Relaxed surfaces of Bi2Sr2ZnTi3O12 (R3)

Miller indices refer to the conventional cell with roughly a = 11.2 Å, c = 13.8 Å. A slab's termination, or an adsorbate's site, needn't be the most stable one. Unless it was free, the lattice is the bulk crystal's, which may come from another functional.

A (10-11) slab (8 Bi, 48 O, 8 Sr, 12 Ti and 4 Zn atoms), relaxed in r2SCAN with the first 35 atoms held:
80
Lattice="7.9279 0 0 -0.0248 7.9278 0 0 0 31.1335" pbc="T T F"
O 3.89 6.059 12.921
O 1.788 0.009 13
O 0.005 2.003 13.097
O 5.744 4.149 13.107
O 6.046 7.917 13.243
Ti 1.761 6.147 13.321
O 3.772 1.868 13.411
Ti 1.94 2.173 13.373
Zn 5.75 2.171 13.411
Ti 5.776 5.981 13.412
O 2.004 4.001 13.554
O 7.861 5.906 13.564
O 5.589 5.916 15.24
O 2.254 6.325 15.175
Sr 7.667 0.215 15.276
O 1.856 1.688 15.259
O 6.047 2.178 15.389
Sr 3.762 4.153 15.386
Bi 3.532 0.215 15.506
Bi 7.699 4.273 15.628
O 7.747 6.125 16.816
O 1.585 3.947 16.887
O 5.591 0.059 17.144
O 3.908 2.327 17.15
Ti 5.736 2.145 17.221
O 6.221 4.032 17.299
Zn 1.786 6.123 17.35
O 2.338 0.164 17.354
O 7.9 1.773 17.38
Ti 1.762 2.094 17.387
Ti 5.815 6.16 17.386
O 3.961 5.661 17.558
O 5.9 1.876 19.157
O 1.997 2.343 19.215
O 6.13 6.159 19.177
Bi 7.878 4.004 7.876
O 7.737 5.943 8.789
O 1.779 4.02 8.915
O 7.898 2.118 9.032
O 6.071 3.97 9.132
O 5.835 0.092 9.251
O 3.928 2.136 9.36
Zn 1.755 6.17 9.444
O 1.999 0.197 9.507
Ti 1.936 1.992 9.502
Ti 5.745 2.026 9.451
Ti 5.913 6.202 9.515
O 4.04 5.92 9.774
O 5.973 1.938 11.221
O 6.287 6.113 11.25
O 1.912 2.308 11.271
Sr 3.848 0.207 11.39
Bi 3.651 4.467 11.359
O 1.773 5.599 11.381
Sr 7.737 4.019 11.533
Bi 7.624 0.344 11.742
O 1.742 5.602 19.295
Sr 3.856 0.252 19.38
Sr 7.686 4.068 19.501
Bi 3.537 4.418 19.456
Bi 7.555 0.436 19.572
O 3.846 6.136 20.853
O 1.609 0.058 21.025
O 6.115 0.054 21.125
O 7.876 2.075 21.099
O 5.585 4.178 21.306
O 2.191 3.986 21.396
Ti 5.844 6.05 21.371
Ti 1.727 6.151 21.384
O 3.78 1.597 21.475
Ti 1.849 2.132 21.503
Zn 5.806 2.227 21.452
O 7.774 5.901 21.458
Sr 7.717 0.256 23.108
Sr 3.839 4.362 23.141
O 2.17 6.232 23.102
O 5.375 6.436 23.127
Bi 4.024 0.408 23.267
O 1.791 1.832 23.251
O 5.66 1.698 23.464

A (10-11) slab (8 Bi, 48 O, 8 Sr, 12 Ti and 4 Zn atoms), relaxed in r2SCAN with the first 33 atoms held:
80
Lattice="7.9279 0 0 -0.0248 7.9278 0 0 0 31.1028" pbc="T T F"
O 1.61 3.922 12.941
O 7.772 6.101 12.87
O 5.616 0.035 13.198
O 3.933 2.302 13.204
Ti 5.761 2.121 13.275
O 2.363 0.139 13.408
O -0.003 1.748 13.434
Ti 1.786 2.069 13.441
O 6.246 4.007 13.353
Zn 1.811 6.098 13.404
Ti 5.839 6.135 13.44
O 3.986 5.636 13.612
O 5.925 1.851 15.211
O 6.155 6.134 15.231
O 2.022 2.318 15.269
Sr 3.896 0.248 15.43
Bi 3.654 4.383 15.429
O 1.802 5.57 15.372
Sr 7.713 4.031 15.475
Bi 7.525 0.401 15.628
O 3.89 6.059 16.903
O 1.788 0.009 16.981
O 0.005 2.003 17.078
O 5.744 4.149 17.089
O 6.046 7.917 17.225
Ti 1.761 6.147 17.302
O 3.772 1.868 17.393
Ti 1.94 2.173 17.354
Zn 5.75 2.171 17.392
Ti 5.776 5.981 17.394
O 2.004 4.001 17.536
O 7.861 5.906 17.546
O 2.254 6.325 19.157
Bi 7.677 7.685 7.727
O 1.779 6.909 7.782
O 0.577 1.405 8.757
O 6.088 0.121 9.158
Ti 2.124 5.941 9.22
O 3.938 5.95 9.177
O 7.698 6.106 9.245
O 3.667 1.808 9.349
O 5.814 3.978 9.322
Zn 5.628 2.006 9.449
Ti 1.984 2.261 9.52
Ti 5.78 5.745 9.512
O 1.886 4.08 9.615
O 2.039 6.658 10.974
Sr 7.663 0.119 11.279
O 1.864 1.716 11.299
O 5.663 5.858 11.322
O 6.086 2.138 11.419
Sr 3.829 4.122 11.471
Bi 3.566 0.211 11.576
Bi 7.705 4.224 11.718
O 1.805 1.666 19.223
O 5.59 5.946 19.186
Sr 7.648 0.145 19.336
O 6.184 2.199 19.352
Sr 3.77 4.149 19.382
Bi 3.583 0.259 19.535
Bi 7.612 4.18 19.543
O 1.498 3.896 20.837
O 3.913 2.195 20.939
O 7.703 6.081 20.913
O 5.495 0.028 21.236
O 6.216 4.026 21.209
Ti 1.714 2.068 21.332
Ti 5.784 2.089 21.325
O 2.333 0.126 21.351
Zn 1.747 6.1 21.364
O 7.874 1.782 21.482
O 3.921 5.455 21.517
Ti 5.847 6.092 21.513
O 5.585 2.234 23.121
O 2.25 2.506 23.096
Sr 7.75 4.04 23.148
Sr 3.932 0.407 23.162
O 5.959 5.947 23.249
Bi 3.549 4.323 23.291
O 1.845 5.505 23.328

A (10-10) slab (16 Bi, 96 O, 16 Sr, 24 Ti and 8 Zn atoms), relaxed in r2SCAN with the first 63 atoms held:
160
Lattice="11.1942 0 0 0 13.7744 0 0 0 28.1465" pbc="T T F"
Ti 2.908 1.312 11.698
Ti 8.314 1.312 11.746
Ti 2.871 8.272 11.708
Ti 8.324 8.272 11.708
Sr 2.926 11.734 11.703
O 0.214 4.688 11.787
Bi 2.865 5.079 11.804
Sr 8.3 11.734 11.759
O 10.814 11.396 11.871
O 4.21 6.804 12.043
O 6.993 0.097 12.228
O 1.269 13.71 12.21
O 10.004 7.027 12.295
O 3.986 0.097 12.6
O 1.651 6.758 12.667
O 7.364 6.804 12.701
O 9.732 0.148 12.751
O 8.136 2.435 13.191
Sr 11.162 2.552 13.153
Ti 11.166 5.904 13.172
O 8.667 9.331 13.198
Bi 0.086 9.67 13.156
Ti 0 12.863 13.199
Sr 5.597 2.559 13.282
Zn 5.597 5.971 13.282
O 3.093 9.119 13.301
Bi 5.597 9.835 13.282
Zn 5.597 12.901 13.282
O 2.506 2.166 13.404
O 3.914 4.564 13.706
O 1.441 11.349 13.776
O 9.586 4.74 13.898
O 7.019 11.359 13.984
O 4.279 11.359 14.163
O 1.236 4.527 14.335
O 9.846 11.618 14.361
O 6.806 4.564 14.527
O 0.474 13.747 14.844
Bi 2.646 0.487 14.887
Ti 2.727 3.68 14.94
Ti 8.468 3.68 14.939
O 11.091 6.768 14.932
Sr 8.523 7.143 14.935
Ti 8.505 10.495 14.929
O 5.812 0.097 15.018
Bi 8.462 0.487 15.036
Sr 2.703 7.143 14.99
Ti 2.717 10.495 14.977
O 5.217 6.804 15.103
O 9.807 2.213 15.274
O 6.866 9.119 15.442
O 4.407 2.435 15.526
O 1.396 9.28 15.46
O 9.583 9.28 15.831
O 1.767 2.213 15.932
O 7.248 2.166 15.899
O 4.135 9.331 15.983
Ti 5.569 1.312 16.403
O 3.069 4.74 16.429
Bi 5.683 5.079 16.387
Ti 5.597 8.272 16.431
O 2.539 11.618 16.422
Sr 5.565 11.734 16.385
O 2.6 13.664 7.33
O 8.208 0.088 7.465
O 3.037 7.212 7.547
O 8.729 7.232 7.684
Sr 2.52 2.157 8.218
Bi 2.677 9.239 8.238
Bi 8.427 9.301 8.272
Sr 8.698 2.253 8.396
O 11.137 2.066 8.512
O 5.168 2.281 8.647
O 7.13 4.427 8.619
O 1.637 4.517 8.578
Ti 3.014 12.642 8.644
Ti 2.855 5.807 8.664
Ti 8.473 5.759 8.676
O 0.708 8.997 8.659
O 6.327 9.077 8.673
O 9.968 11.567 8.669
Ti 8.542 12.673 8.684
O 4.571 11.555 8.802
O 9.941 4.888 9.093
O 4.446 4.988 9.228
O 1.798 11.536 9.395
O 7.25 11.474 9.426
Ti 5.771 3.715 9.689
Ti 5.703 10.512 9.798
Zn 0.086 10.618 9.771
Zn 0.188 3.695 9.853
O 3.237 0.141 9.991
Bi 11.177 0.649 10.076
Bi 5.559 0.688 10.076
O 2.405 6.754 10.139
Sr 5.6 7.152 10.062
Sr 11.15 7.171 10.056
O 8.785 13.763 10.136
O 8.075 6.604 10.241
O 9.314 9.021 10.226
O 3.864 9.139 10.279
O 7.133 2.242 10.462
O 1.542 2.197 10.689
O 9.924 2.179 10.957
O 4.426 2.303 11.115
O 6.785 9.081 11.216
O 6.101 4.595 11.403
O 1.239 9.119 11.352
O 5.412 11.268 11.544
Bi 8.24 4.997 11.869
Zn 0.003 1.303 16.489
O 8.67 4.493 16.51
Zn 0.04 8.335 16.521
Sr 0.024 11.748 16.509
Bi 0.043 5.3 16.569
O 8.107 11.329 16.628
O 9.507 13.723 16.85
O 3.905 0.199 16.966
O 7.068 6.718 16.959
O 1.424 6.804 17.176
O 9.914 6.777 17.455
O 4.361 7.044 17.587
O 6.829 13.707 17.58
O 1.15 13.754 17.849
O 6.206 9.209 18.018
Sr 2.95 2.694 18.122
Bi 8.299 9.727 18.133
O 5.486 2.117 18.224
O 10.797 2.254 18.234
Sr 8.175 2.652 18.205
O 0.226 9.45 18.164
Ti 8.356 12.944 18.242
Ti 2.879 13 18.217
Ti 8.308 6.005 18.351
Ti 2.882 6.092 18.373
O 4.288 11.663 18.505
Bi 3.094 9.736 18.675
O 1.306 4.628 18.842
O 6.926 4.782 18.819
O 10.021 11.836 18.796
O 4.016 4.848 19.171
O 7.414 11.446 19.221
O 9.63 4.72 19.299
O 8.832 0.509 19.44
O 1.809 11.433 19.374
O 3.318 0.466 19.523
Ti 11.092 3.666 19.453
O 8.104 7.312 19.495
Ti 0.086 10.65 19.515
O 2.512 7.288 19.618
Zn 5.709 10.778 19.596
Bi 11.003 0.572 19.696
Zn 5.519 3.832 19.711
Sr 5.561 7.29 19.722
Sr 11.186 7.411 19.654
Bi 5.44 0.698 19.887
O 4.513 9.479 20.229
O 0.12 2.499 20.79
O 10.906 9.545 20.781
O 5.529 2.427 20.933
